Relaxed structures from a DFT study of Rh(acac)3 adsorbed on bare Cu(111)

They can include metastable forms and reference structures, such as a clean host or a free molecule. Learned potentials proposed many of the starting structures, and made any amorphous part.

A slab (C15Cu108H21O6Rh), relaxed in r2SCAN+rVV10 with the first 54 atoms held:
151
Lattice="13.0813 0 0 -6.5407 11.3288 0 0 0 30" pbc="T T F"
Cu 2.907 0 5
Cu 7.267 0 5
Cu 11.628 0 5
Cu 0.727 1.259 5
Cu 5.087 1.259 5
Cu 9.448 1.259 5
Cu -1.454 2.518 5
Cu 2.907 2.518 5
Cu 7.267 2.518 5
Cu 0.727 3.776 5
Cu 5.087 3.776 5
Cu 9.448 3.776 5
Cu -1.454 5.035 5
Cu 2.907 5.035 5
Cu 7.267 5.035 5
Cu -3.634 6.294 5
Cu 0.727 6.294 5
Cu 5.087 6.294 5
Cu -1.454 7.553 5
Cu 2.907 7.553 5
Cu 7.267 7.553 5
Cu -3.634 8.811 5
Cu 0.727 8.811 5
Cu 5.087 8.811 5
Cu -5.814 10.07 5
Cu -1.454 10.07 5
Cu 2.907 10.07 5
Cu 1.454 0 7.056
Cu 5.814 0 7.056
Cu 10.174 0 7.056
Cu -0.727 1.259 7.056
Cu 3.634 1.259 7.056
Cu 7.994 1.259 7.056
Cu 1.454 2.518 7.056
Cu 5.814 2.518 7.056
Cu 10.174 2.518 7.056
Cu -0.727 3.776 7.056
Cu 3.634 3.776 7.056
Cu 7.994 3.776 7.056
Cu -2.907 5.035 7.056
Cu 1.454 5.035 7.056
Cu 5.814 5.035 7.056
Cu -0.727 6.294 7.056
Cu 3.634 6.294 7.056
Cu 7.994 6.294 7.056
Cu -2.907 7.553 7.056
Cu 1.454 7.553 7.056
Cu 5.814 7.553 7.056
Cu -5.087 8.811 7.056
Cu -0.727 8.811 7.056
Cu 3.634 8.811 7.056
Cu -2.907 10.07 7.056
Cu 1.454 10.07 7.056
Cu 5.814 10.07 7.056
Cu 2.172 1.245 9.099
Cu 10.892 1.249 9.105
Cu 6.531 1.253 9.104
Cu -0.006 2.505 9.098
Cu 4.35 2.506 9.099
Cu 8.709 2.503 9.12
Cu 2.172 3.762 9.098
Cu 6.534 3.764 9.118
Cu 10.893 3.763 9.1
Cu -0.007 5.02 9.1
Cu 4.351 5.022 9.104
Cu 8.71 5.022 9.108
Cu -2.185 6.278 9.097
Cu 2.173 6.28 9.1
Cu 6.529 6.274 9.113
Cu -0.008 7.533 9.094
Cu 4.354 7.535 9.104
Cu 8.718 7.537 9.092
Cu -2.185 8.793 9.091
Cu 2.174 8.798 9.092
Cu 6.533 8.802 9.09
Cu -4.366 10.057 9.095
Cu -0.008 10.052 9.087
Cu 4.356 10.061 9.089
Cu -2.188 11.316 9.097
Cu 2.178 11.322 9.103
Cu 6.533 11.321 9.094
Cu 0.715 1.241 11.142
Cu 5.061 1.238 11.136
Cu 2.889 2.497 11.141
Cu 11.625 2.5 11.138
Cu 0.715 3.756 11.142
Cu 5.064 3.753 11.14
Cu 9.447 3.761 11.143
Cu -1.459 5.016 11.141
Cu 2.885 5.013 11.139
Cu 0.714 6.271 11.143
Cu 9.449 6.277 11.136
Cu -1.462 7.532 11.14
Cu 2.891 7.532 11.141
Cu 7.263 7.543 11.097
Cu -3.637 8.797 11.125
Cu 0.716 8.779 11.12
Cu 5.071 8.796 11.123
Cu -1.471 10.045 11.123
Cu 2.905 10.043 11.121
Cu 7.258 10.062 11.123
Cu -3.647 11.31 11.142
Cu 0.71 11.299 11.095
Cu 5.081 11.307 11.138
Cu 9.448 1.244 11.168
Cu 7.247 2.5 11.174
Cu 7.265 5.011 11.171
Cu 5.064 6.268 11.161
H 7.79 7.705 13.363
H 0.187 11.084 13.358
H 1.836 10.487 13.744
H 6.138 8.288 13.756
O 7.127 2.154 14.031
H -1.407 3.73 14.039
O 7.419 5.307 14.047
C 6.935 7.6 14.041
C 1.049 11.185 14.029
C 8.055 1.274 14.107
H 2.89 3.701 14.063
C 6.484 6.177 14.129
H 10.103 0.717 14.171
H 4.432 6.716 14.204
C 9.413 1.54 14.316
C 5.13 5.901 14.35
H -1.106 2.047 14.492
H 2.572 5.372 14.547
C 9.955 2.749 14.787
C -1.642 2.952 14.774
C 3.119 4.468 14.811
C 4.602 4.686 14.821
H 7.3 7.87 15.039
H 0.688 10.926 15.031
O 5.278 3.723 15.306
Rh 7.283 3.724 15.288
O 9.29 3.717 15.276
H -1.304 3.311 15.747
H 2.789 4.088 15.778
O 7.247 2.237 16.624
O 7.337 5.195 16.64
C 7.261 2.457 17.876
C 7.343 4.961 17.889
H 6.334 0.633 18.454
H 8.09 0.59 18.468
C 7.306 3.706 18.507
H 8.323 6.74 18.516
H 6.571 6.856 18.471
C 7.224 1.209 18.711
C 7.4 6.2 18.737
H 7.313 3.7 19.587
H 7.222 1.425 19.777
H 7.36 5.974 19.8

A slab (C15Cu108H21O6Rh), relaxed in r2SCAN+rVV10 with the first 54 atoms held:
151
Lattice="13.0813 0 0 -6.5407 11.3288 0 0 0 30" pbc="T T F"
Cu 2.907 0 5
Cu 7.267 0 5
Cu 11.628 0 5
Cu 0.727 1.259 5
Cu 5.087 1.259 5
Cu 9.448 1.259 5
Cu -1.454 2.518 5
Cu 2.907 2.518 5
Cu 7.267 2.518 5
Cu 0.727 3.776 5
Cu 5.087 3.776 5
Cu 9.448 3.776 5
Cu -1.454 5.035 5
Cu 2.907 5.035 5
Cu 7.267 5.035 5
Cu -3.634 6.294 5
Cu 0.727 6.294 5
Cu 5.087 6.294 5
Cu -1.454 7.553 5
Cu 2.907 7.553 5
Cu 7.267 7.553 5
Cu -3.634 8.811 5
Cu 0.727 8.811 5
Cu 5.087 8.811 5
Cu -5.814 10.07 5
Cu -1.454 10.07 5
Cu 2.907 10.07 5
Cu 1.454 0 7.056
Cu 5.814 0 7.056
Cu 10.174 0 7.056
Cu -0.727 1.259 7.056
Cu 3.634 1.259 7.056
Cu 7.994 1.259 7.056
Cu 1.454 2.518 7.056
Cu 5.814 2.518 7.056
Cu 10.174 2.518 7.056
Cu -0.727 3.776 7.056
Cu 3.634 3.776 7.056
Cu 7.994 3.776 7.056
Cu -2.907 5.035 7.056
Cu 1.454 5.035 7.056
Cu 5.814 5.035 7.056
Cu -0.727 6.294 7.056
Cu 3.634 6.294 7.056
Cu 7.994 6.294 7.056
Cu -2.907 7.553 7.056
Cu 1.454 7.553 7.056
Cu 5.814 7.553 7.056
Cu -5.087 8.811 7.056
Cu -0.727 8.811 7.056
Cu 3.634 8.811 7.056
Cu -2.907 10.07 7.056
Cu 1.454 10.07 7.056
Cu 5.814 10.07 7.056
Cu 6.532 1.246 9.097
Cu 2.172 1.252 9.094
Cu 10.899 1.252 9.102
Cu -0.009 2.508 9.104
Cu 4.352 2.504 9.1
Cu 8.711 2.512 9.104
Cu 2.174 3.764 9.099
Cu 6.53 3.765 9.098
Cu 10.889 3.763 9.119
Cu -0.008 5.022 9.1
Cu 4.351 5.021 9.098
Cu 8.714 5.024 9.118
Cu -2.192 6.281 9.109
Cu 2.173 6.279 9.1
Cu 6.531 6.281 9.105
Cu -0.005 7.537 9.098
Cu 4.352 7.539 9.1
Cu 8.708 7.533 9.115
Cu -2.183 8.796 9.092
Cu 2.172 8.793 9.095
Cu 6.534 8.794 9.104
Cu -4.369 10.062 9.089
Cu -0.004 10.053 9.091
Cu 4.354 10.057 9.093
Cu -2.186 11.317 9.095
Cu 2.172 11.311 9.088
Cu 6.535 11.321 9.089
Cu 0.719 1.238 11.139
Cu 5.073 1.24 11.142
Cu 9.431 1.23 11.096
Cu 2.895 2.501 11.143
Cu 7.242 2.497 11.135
Cu 0.723 3.759 11.139
Cu 5.069 3.756 11.141
Cu -1.454 5.02 11.142
Cu 2.894 5.015 11.142
Cu 7.244 5.012 11.139
Cu 0.72 6.276 11.141
Cu 5.064 6.273 11.138
Cu -1.452 7.537 11.136
Cu 2.894 7.531 11.143
Cu -3.638 8.804 11.095
Cu 0.718 8.792 11.14
Cu 5.07 8.793 11.141
Cu 2.895 10.04 11.121
Cu -1.457 10.056 11.124
Cu 7.25 10.057 11.121
Cu -3.644 11.323 11.121
Cu 0.71 11.305 11.124
Cu 5.084 11.304 11.123
Cu 11.627 2.504 11.163
Cu 9.427 3.761 11.172
Cu 9.445 6.272 11.174
Cu 7.243 7.528 11.165
H 8.902 1.067 13.358
H -3.129 9.024 13.359
H -4.78 9.615 13.743
H 10.551 0.482 13.761
C 9.755 1.174 14.038
O 9.276 3.468 14.036
H 5.021 5.035 14.031
O -3.521 6.623 14.025
C -3.99 8.919 14.029
C 10.209 2.595 14.122
H 0.728 5.073 14.064
C 8.631 7.499 14.104
H -0.821 2.053 14.202
H 6.581 8.049 14.171
C -1.518 2.87 14.343
C 7.273 7.229 14.315
H 1.039 3.396 14.533
H 4.712 6.713 14.497
C -0.988 4.085 14.812
C 0.495 4.299 14.805
C 5.253 5.809 14.771
C 6.736 6.017 14.785
H 9.385 0.91 15.036
H -3.632 9.178 15.032
O -1.663 5.051 15.292
O 7.405 5.052 15.272
Rh 9.412 5.05 15.279
H 4.917 5.44 15.742
H 0.825 4.668 15.777
O 9.361 3.578 16.629
O -3.632 6.535 16.616
C 9.357 3.811 17.879
C -3.641 6.314 17.868
H -4.442 8.2 18.443
H 10.149 1.928 18.473
H 8.395 2.016 18.488
C 9.396 5.066 18.497
H -2.687 8.118 18.465
C 9.304 2.571 18.726
C -3.595 7.562 18.704
H 9.391 5.071 19.578
H 9.324 2.796 19.789
H -3.618 7.345 19.769

A slab (C15Cu108H21O6Rh), relaxed in r2SCAN+rVV10 with the first 54 atoms held:
151
Lattice="13.0813 0 0 -6.5407 11.3288 0 0 0 30" pbc="T T F"
Cu 2.907 0 5
Cu 7.267 0 5
Cu 11.628 0 5
Cu 0.727 1.259 5
Cu 5.087 1.259 5
Cu 9.448 1.259 5
Cu -1.454 2.518 5
Cu 2.907 2.518 5
Cu 7.267 2.518 5
Cu 0.727 3.776 5
Cu 5.087 3.776 5
Cu 9.448 3.776 5
Cu -1.454 5.035 5
Cu 2.907 5.035 5
Cu 7.267 5.035 5
Cu -3.634 6.294 5
Cu 0.727 6.294 5
Cu 5.087 6.294 5
Cu -1.454 7.553 5
Cu 2.907 7.553 5
Cu 7.267 7.553 5
Cu -3.634 8.811 5
Cu 0.727 8.811 5
Cu 5.087 8.811 5
Cu -5.814 10.07 5
Cu -1.454 10.07 5
Cu 2.907 10.07 5
Cu 1.454 0 7.056
Cu 5.814 0 7.056
Cu 10.174 0 7.056
Cu -0.727 1.259 7.056
Cu 3.634 1.259 7.056
Cu 7.994 1.259 7.056
Cu 1.454 2.518 7.056
Cu 5.814 2.518 7.056
Cu 10.174 2.518 7.056
Cu -0.727 3.776 7.056
Cu 3.634 3.776 7.056
Cu 7.994 3.776 7.056
Cu -2.907 5.035 7.056
Cu 1.454 5.035 7.056
Cu 5.814 5.035 7.056
Cu -0.727 6.294 7.056
Cu 3.634 6.294 7.056
Cu 7.994 6.294 7.056
Cu -2.907 7.553 7.056
Cu 1.454 7.553 7.056
Cu 5.814 7.553 7.056
Cu -5.087 8.811 7.056
Cu -0.727 8.811 7.056
Cu 3.634 8.811 7.056
Cu -2.907 10.07 7.056
Cu 1.454 10.07 7.056
Cu 5.814 10.07 7.056
Cu 2.173 1.248 9.1
Cu 6.53 1.243 9.104
Cu 10.892 1.248 9.092
Cu -0.008 2.505 9.1
Cu 4.351 2.505 9.099
Cu 8.708 2.505 9.089
Cu 2.173 3.762 9.099
Cu 6.528 3.759 9.094
Cu 10.896 3.767 9.105
Cu -0.008 5.02 9.106
Cu 4.353 5.021 9.1
Cu 8.71 5.019 9.089
Cu -2.18 6.28 9.113
Cu 2.172 6.277 9.098
Cu 6.531 6.281 9.095
Cu -0.009 7.54 9.117
Cu 4.352 7.539 9.098
Cu 8.713 7.545 9.092
Cu -2.186 8.796 9.107
Cu 2.167 8.793 9.104
Cu 6.535 8.804 9.091
Cu -4.367 10.061 9.097
Cu -0.005 10.054 9.119
Cu 4.356 10.059 9.089
Cu -2.187 11.315 9.101
Cu 2.165 11.318 9.102
Cu 6.537 11.319 9.095
Cu 0.717 1.24 11.143
Cu 5.069 1.245 11.14
Cu 9.437 1.251 11.122
Cu 2.895 2.498 11.143
Cu 7.255 2.502 11.139
Cu 11.617 2.495 11.142
Cu 0.72 3.749 11.14
Cu 9.433 3.749 11.123
Cu 5.073 3.755 11.142
Cu 2.897 5.01 11.14
Cu 7.244 5.009 11.121
Cu 0.722 6.266 11.14
Cu 5.075 6.271 11.141
Cu 9.423 6.274 11.095
Cu 2.902 7.522 11.134
Cu 7.246 7.537 11.122
Cu -3.654 8.801 11.133
Cu 5.081 8.79 11.124
Cu -1.474 10.059 11.142
Cu 2.905 10.052 11.098
Cu 7.254 10.054 11.139
Cu -3.649 11.314 11.141
Cu 5.084 11.317 11.121
Cu -1.457 5.009 11.168
Cu -1.467 7.543 11.168
Cu 0.716 8.783 11.173
Cu 0.705 11.318 11.164
H 8.936 6.728 13.363
H 3.305 9.663 13.356
H 9.564 0.062 13.757
H 9.218 4.999 13.756
H 4.004 0.705 14.042
H 1.706 4.345 14.029
C 9.438 6.028 14.041
C 2.805 10.36 14.039
C -2.18 6.317 14.132
O -1.868 7.556 14.061
O 1.03 8.83 14.053
C 1.342 10.069 14.134
H 7.366 0.798 14.212
H -1.666 4.258 14.194
C -1.286 5.261 14.344
C 0.448 11.122 14.358
H 0.401 3.268 14.543
H 5.298 1.782 14.582
C 4.764 0.863 14.816
C 0.936 4.182 14.793
C 0.034 5.378 14.813
C -0.87 10.999 14.832
H 9.024 6.217 15.039
H 3.222 10.166 15.034
O 0.556 6.431 15.3
Rh -0.413 8.187 15.306
O -1.385 9.942 15.319
H 4.243 0.952 15.771
H 1.446 4.08 15.752
O 0.909 8.858 16.647
O -1.722 7.502 16.652
C -1.51 7.591 17.902
C 0.72 8.732 17.898
H -2.775 5.977 18.469
H -3.541 7.557 18.53
C -0.388 8.151 18.524
H 2.762 8.76 18.485
H 1.986 10.336 18.492
C -2.615 7.02 18.746
C 1.838 9.283 18.737
H -0.378 8.134 19.604
H -2.398 7.085 19.809
H 1.643 9.182 19.802

A slab (C15Cu108H21O6Rh), relaxed in r2SCAN+rVV10 with the first 54 atoms held:
151
Lattice="13.0813 0 0 -6.5407 11.3288 0 0 0 30" pbc="T T F"
Cu 2.907 0 5
Cu 7.267 0 5
Cu 11.628 0 5
Cu 0.727 1.259 5
Cu 5.087 1.259 5
Cu 9.448 1.259 5
Cu -1.454 2.518 5
Cu 2.907 2.518 5
Cu 7.267 2.518 5
Cu 0.727 3.776 5
Cu 5.087 3.776 5
Cu 9.448 3.776 5
Cu -1.454 5.035 5
Cu 2.907 5.035 5
Cu 7.267 5.035 5
Cu -3.634 6.294 5
Cu 0.727 6.294 5
Cu 5.087 6.294 5
Cu -1.454 7.553 5
Cu 2.907 7.553 5
Cu 7.267 7.553 5
Cu -3.634 8.811 5
Cu 0.727 8.811 5
Cu 5.087 8.811 5
Cu -5.814 10.07 5
Cu -1.454 10.07 5
Cu 2.907 10.07 5
Cu 1.454 0 7.056
Cu 5.814 0 7.056
Cu 10.174 0 7.056
Cu -0.727 1.259 7.056
Cu 3.634 1.259 7.056
Cu 7.994 1.259 7.056
Cu 1.454 2.518 7.056
Cu 5.814 2.518 7.056
Cu 10.174 2.518 7.056
Cu -0.727 3.776 7.056
Cu 3.634 3.776 7.056
Cu 7.994 3.776 7.056
Cu -2.907 5.035 7.056
Cu 1.454 5.035 7.056
Cu 5.814 5.035 7.056
Cu -0.727 6.294 7.056
Cu 3.634 6.294 7.056
Cu 7.994 6.294 7.056
Cu -2.907 7.553 7.056
Cu 1.454 7.553 7.056
Cu 5.814 7.553 7.056
Cu -5.087 8.811 7.056
Cu -0.727 8.811 7.056
Cu 3.634 8.811 7.056
Cu -2.907 10.07 7.056
Cu 1.454 10.07 7.056
Cu 5.814 10.07 7.056
Cu 2.172 1.247 9.103
Cu 6.534 1.245 9.098
Cu 10.893 1.242 9.097
Cu -0.007 2.504 9.101
Cu 4.351 2.505 9.103
Cu 8.714 2.502 9.096
Cu 2.173 3.764 9.104
Cu 6.533 3.764 9.1
Cu 10.893 3.761 9.096
Cu -0.006 5.022 9.106
Cu 4.352 5.023 9.1
Cu 8.712 5.021 9.099
Cu -2.189 6.281 9.097
Cu 2.171 6.279 9.107
Cu 6.534 6.28 9.1
Cu -0.006 7.535 9.105
Cu 4.354 7.539 9.098
Cu 8.712 7.539 9.099
Cu -2.19 8.796 9.095
Cu 2.173 8.799 9.098
Cu 6.535 8.798 9.099
Cu -4.37 10.054 9.097
Cu -0.008 10.056 9.095
Cu 4.354 10.056 9.099
Cu -2.188 11.315 9.099
Cu 2.174 11.316 9.096
Cu 6.533 11.315 9.101
Cu 0.713 1.236 11.146
Cu 5.079 1.238 11.127
Cu 9.436 1.238 11.139
Cu 2.893 2.497 11.147
Cu 7.259 2.498 11.134
Cu 11.614 2.492 11.129
Cu 0.717 3.752 11.14
Cu 5.078 3.761 11.139
Cu 9.431 3.754 11.132
Cu -1.472 5.015 11.125
Cu 2.899 5.013 11.145
Cu 7.256 5.016 11.142
Cu 5.079 6.274 11.137
Cu 9.433 6.274 11.136
Cu -1.467 7.533 11.136
Cu 2.899 7.537 11.13
Cu 7.255 7.532 11.14
Cu -3.646 8.79 11.138
Cu 0.714 8.793 11.134
Cu 5.079 8.793 11.135
Cu -1.464 10.042 11.13
Cu 7.256 10.048 11.14
Cu 2.897 10.053 11.135
Cu -3.65 11.303 11.127
Cu 0.72 11.305 11.133
Cu 5.075 11.308 11.141
Cu 0.717 6.27 11.161
H 5.179 1.507 13.38
H -1.551 5.335 13.668
H -1.427 3.562 13.84
H 2.197 7.988 13.756
H 3.977 0.339 13.939
H 0.386 6.575 13.895
H 3.807 7.233 13.876
C 4.819 0.952 14.263
C -1.237 4.522 14.326
C 0.927 5.792 14.413
C 2.857 7.399 14.393
H 5.635 0.322 14.613
C 0.209 4.622 14.714
C 2.255 6.08 14.779
O 3.238 2.481 15.041
H -1.846 4.55 15.233
C 4.367 1.949 15.287
O 0.648 3.605 15.336
H 3.082 7.965 15.3
O 3.029 5.335 15.455
H 6.152 1.686 16.39
C 5.213 2.221 16.369
Rh 2.358 3.69 16.371
O 1.794 2.013 17.289
C 4.982 3.123 17.411
O 3.93 3.814 17.593
O 1.415 4.938 17.611
H 0.146 0.107 18.028
C 1.01 2.032 18.288
H 6.911 2.703 18.292
H 6.357 4.386 18.426
C 6.045 3.34 18.45
C 0.69 4.505 18.563
H -0.567 6.217 18.702
C 0.657 0.668 18.812
C 0.47 3.167 18.908
H 1.574 0.126 19.049
H 5.627 3.153 19.441
C 0.031 5.591 19.367
H 0.023 0.716 19.694
H -0.183 2.989 19.75
H 0.801 6.23 19.802
H -0.6 5.194 20.159

A slab (C15Cu108H21O6Rh), relaxed in rev-vdW-DF2 with the first 54 atoms held:
151
Lattice="13.2553 0 0 -6.6277 11.4794 0 0 0 30.399" pbc="T T F"
Cu 2.946 0 5.066
Cu 7.364 0 5.066
Cu 11.783 0 5.066
Cu 0.737 1.276 5.066
Cu 5.155 1.276 5.066
Cu 9.574 1.276 5.066
Cu -1.473 2.551 5.066
Cu 2.946 2.551 5.066
Cu 7.364 2.551 5.066
Cu 0.737 3.826 5.066
Cu 5.155 3.826 5.066
Cu 9.574 3.826 5.066
Cu -1.473 5.102 5.066
Cu 2.946 5.102 5.066
Cu 7.364 5.102 5.066
Cu -3.682 6.378 5.066
Cu 0.737 6.378 5.066
Cu 5.155 6.378 5.066
Cu -1.473 7.654 5.066
Cu 2.946 7.654 5.066
Cu 7.364 7.654 5.066
Cu -3.682 8.928 5.066
Cu 0.737 8.928 5.066
Cu 5.155 8.928 5.066
Cu -5.891 10.204 5.066
Cu -1.473 10.204 5.066
Cu 2.946 10.204 5.066
Cu 1.473 0 7.15
Cu 5.891 0 7.15
Cu 10.309 0 7.15
Cu -0.737 1.276 7.15
Cu 3.682 1.276 7.15
Cu 8.1 1.276 7.15
Cu 1.473 2.551 7.15
Cu 5.891 2.551 7.15
Cu 10.309 2.551 7.15
Cu -0.737 3.826 7.15
Cu 3.682 3.826 7.15
Cu 8.1 3.826 7.15
Cu -2.946 5.102 7.15
Cu 1.473 5.102 7.15
Cu 5.891 5.102 7.15
Cu -0.737 6.378 7.15
Cu 3.682 6.378 7.15
Cu 8.1 6.378 7.15
Cu -2.946 7.654 7.15
Cu 1.473 7.654 7.15
Cu 5.891 7.654 7.15
Cu -5.155 8.928 7.15
Cu -0.737 8.928 7.15
Cu 3.682 8.928 7.15
Cu -2.946 10.204 7.15
Cu 1.473 10.204 7.15
Cu 5.891 10.204 7.15
Cu 2.2 1.259 9.221
Cu 6.616 1.263 9.218
Cu 11.04 1.262 9.216
Cu -0.008 2.536 9.221
Cu 4.407 2.535 9.222
Cu 8.825 2.538 9.224
Cu 2.199 3.809 9.221
Cu 6.615 3.812 9.225
Cu 11.036 3.81 9.224
Cu -0.009 5.084 9.221
Cu 4.406 5.083 9.223
Cu 8.827 5.084 9.226
Cu -2.217 6.359 9.22
Cu 2.2 6.359 9.221
Cu 6.615 6.356 9.222
Cu -0.009 7.632 9.218
Cu 4.409 7.633 9.22
Cu 8.832 7.634 9.214
Cu -2.215 8.91 9.216
Cu 2.2 8.909 9.216
Cu 6.618 8.914 9.211
Cu -4.425 10.188 9.216
Cu -0.01 10.184 9.213
Cu 4.411 10.19 9.21
Cu -2.218 11.463 9.22
Cu 2.202 11.465 9.214
Cu 6.62 11.467 9.215
Cu 0.722 1.252 11.293
Cu 5.136 1.251 11.291
Cu 9.569 1.257 11.275
Cu 2.929 2.526 11.295
Cu 7.346 2.53 11.294
Cu 11.773 2.526 11.294
Cu 0.722 3.801 11.295
Cu 5.136 3.8 11.3
Cu 9.563 3.801 11.303
Cu -1.484 5.076 11.294
Cu 2.927 5.075 11.295
Cu 7.351 5.074 11.299
Cu 5.134 6.347 11.296
Cu 0.722 6.35 11.294
Cu 9.565 6.35 11.291
Cu -1.485 7.626 11.291
Cu 2.93 7.626 11.293
Cu 7.354 7.63 11.252
Cu -3.691 8.906 11.278
Cu 0.723 8.899 11.282
Cu 5.136 8.905 11.273
Cu -1.487 10.177 11.286
Cu 2.937 10.175 11.272
Cu 7.351 10.187 11.274
Cu -3.696 11.455 11.291
Cu 0.718 11.452 11.258
Cu 5.143 11.453 11.286
H 7.803 7.806 13.622
H 7.305 0.18 13.697
H 2.397 11.16 13.924
H 6.098 8.302 13.951
C 6.966 7.752 14.339
C 8.185 0.24 14.359
H 10.624 1.305 14.54
H -1.282 4.335 14.563
C 8.528 1.673 14.66
C 6.649 6.324 14.682
H 4.549 6.68 14.663
C 9.874 2.038 14.837
O 7.513 2.447 14.779
H 3.217 3.671 14.77
O 7.674 5.556 14.76
C 5.317 5.955 14.935
H -0.834 2.684 15.059
C -1.436 3.559 15.333
H 2.79 5.311 15.318
H 7.314 8.246 15.263
H 1.271 11.242 15.312
C 10.349 3.238 15.401
C 3.409 4.433 15.545
C 4.878 4.762 15.539
Rh 7.631 4.008 16.045
O 9.64 4.12 16.002
O 5.622 3.893 16.117
H -1.093 3.973 16.291
H 3.119 4.003 16.512
O 7.723 2.524 17.394
O 7.625 5.502 17.385
C 7.686 5.277 18.644
C 7.775 2.761 18.651
H 8.743 0.935 19.211
H 8.495 7.186 19.177
H 6.976 0.887 19.306
C 7.762 4.022 19.27
H 6.734 7.076 19.305
C 7.856 1.517 19.5
C 7.67 6.528 19.486
H 7.812 4.027 20.357
H 7.907 1.748 20.57
H 7.76 6.309 20.555

A slab (C15Cu108H21O6Rh), relaxed in vdW-DF2 with the first 54 atoms held:
151
Lattice="13.7917 0 0 -6.8958 11.9439 0 0 0 31.629" pbc="T T F"
Cu 3.065 0 5.271
Cu 7.662 0 5.271
Cu 12.259 0 5.271
Cu 0.766 1.327 5.271
Cu 5.363 1.327 5.271
Cu 9.961 1.327 5.271
Cu -1.533 2.655 5.271
Cu 3.065 2.655 5.271
Cu 7.662 2.655 5.271
Cu 0.767 3.981 5.271
Cu 5.363 3.981 5.271
Cu 9.961 3.981 5.271
Cu -1.533 5.308 5.271
Cu 3.065 5.308 5.271
Cu 7.662 5.308 5.271
Cu -3.831 6.636 5.271
Cu 0.766 6.636 5.271
Cu 5.363 6.636 5.271
Cu -1.533 7.963 5.271
Cu 3.065 7.963 5.271
Cu 7.662 7.963 5.271
Cu -3.831 9.289 5.271
Cu 0.767 9.289 5.271
Cu 5.363 9.289 5.271
Cu -6.13 10.617 5.271
Cu -1.533 10.617 5.271
Cu 3.065 10.617 5.271
Cu 1.533 0 7.439
Cu 6.13 0 7.439
Cu 10.726 0 7.439
Cu -0.766 1.327 7.439
Cu 3.831 1.327 7.439
Cu 8.428 1.327 7.439
Cu 1.533 2.655 7.439
Cu 6.13 2.655 7.439
Cu 10.726 2.655 7.439
Cu -0.766 3.981 7.439
Cu 3.831 3.981 7.439
Cu 8.428 3.981 7.439
Cu -3.065 5.308 7.439
Cu 1.533 5.308 7.439
Cu 6.13 5.308 7.439
Cu -0.767 6.636 7.439
Cu 3.831 6.636 7.439
Cu 8.428 6.636 7.439
Cu -3.065 7.963 7.439
Cu 1.533 7.963 7.439
Cu 6.13 7.963 7.439
Cu -5.363 9.289 7.439
Cu -0.767 9.289 7.439
Cu 3.831 9.289 7.439
Cu -3.065 10.617 7.439
Cu 1.533 10.617 7.439
Cu 6.13 10.617 7.439
Cu 2.282 1.3 9.593
Cu 6.875 1.305 9.588
Cu 11.479 1.302 9.592
Cu -0.016 2.627 9.593
Cu 4.578 2.627 9.596
Cu 9.176 2.629 9.597
Cu 2.281 3.952 9.594
Cu 6.875 3.95 9.592
Cu 11.476 3.952 9.595
Cu -0.016 5.277 9.592
Cu 4.577 5.274 9.588
Cu 9.181 5.278 9.589
Cu -2.312 6.604 9.59
Cu 2.282 6.605 9.591
Cu 6.88 6.606 9.582
Cu -0.018 7.928 9.586
Cu 4.58 7.937 9.584
Cu 9.183 7.933 9.585
Cu -2.315 9.26 9.588
Cu 2.282 9.26 9.583
Cu 6.88 9.265 9.584
Cu -4.612 10.59 9.591
Cu -0.018 10.587 9.581
Cu 4.585 10.593 9.582
Cu -2.316 11.917 9.591
Cu 2.285 11.92 9.586
Cu 6.882 11.919 9.59
Cu 7.641 5.259 11.731
Cu 5.33 6.593 11.722
Cu 9.94 6.592 11.747
Cu 3.039 7.921 11.75
Cu 7.642 7.925 11.718
Cu -3.855 9.248 11.749
Cu 0.74 9.242 11.731
Cu 5.339 9.25 11.742
Cu -1.56 10.573 11.745
Cu 3.048 10.572 11.723
Cu 0.734 11.904 11.713
Cu 0.741 1.285 11.757
Cu 5.335 1.287 11.758
Cu 9.942 1.291 11.753
Cu 3.038 2.613 11.761
Cu 7.636 2.612 11.764
Cu 12.238 2.613 11.761
Cu 0.742 3.938 11.759
Cu 5.336 3.941 11.768
Cu 9.938 3.94 11.764
Cu -1.555 5.264 11.758
Cu 3.039 5.266 11.758
Cu 0.742 6.591 11.753
Cu -1.556 7.919 11.751
Cu 7.637 10.576 11.751
Cu -3.857 11.902 11.754
Cu 5.34 11.903 11.752
H 7.657 6.826 14.416
H 0.763 11.48 14.388
H 5.909 7.159 14.584
H 2.486 11.037 14.559
C 6.802 6.793 15.092
C 1.624 11.481 15.059
H 10.896 0.714 15.325
C 8.798 0.943 15.56
H -1.63 3.775 15.615
C 6.618 5.39 15.646
H 4.504 5.561 15.604
C 10.132 1.368 15.724
O 7.737 1.623 15.826
O 7.718 4.745 15.825
H -1.13 2.096 15.888
H 7.02 7.461 15.932
H 1.363 10.861 15.923
C 5.318 4.939 15.951
H 3.331 2.5 16.151
C 12.056 2.912 16.281
C 10.584 2.54 16.367
H 2.834 4.183 16.411
C 4.959 3.786 16.677
C 3.493 3.391 16.766
O 9.87 3.366 17.051
Rh 7.811 3.185 17.172
O 5.757 2.993 17.306
H -1.367 3.208 17.264
H 3.238 3.131 17.795
O 8.012 1.677 18.566
O 7.769 4.691 18.581
C 8.046 1.92 19.83
C 7.839 4.445 19.842
H 9.096 0.138 20.404
H 7.343 0.004 20.494
C 7.966 3.181 20.454
H 6.856 6.236 20.5
H 8.611 6.349 20.46
C 8.186 0.671 20.688
C 7.778 5.691 20.713
H 8.01 3.179 21.533
H 8.223 0.905 21.75
H 7.817 5.452 21.774
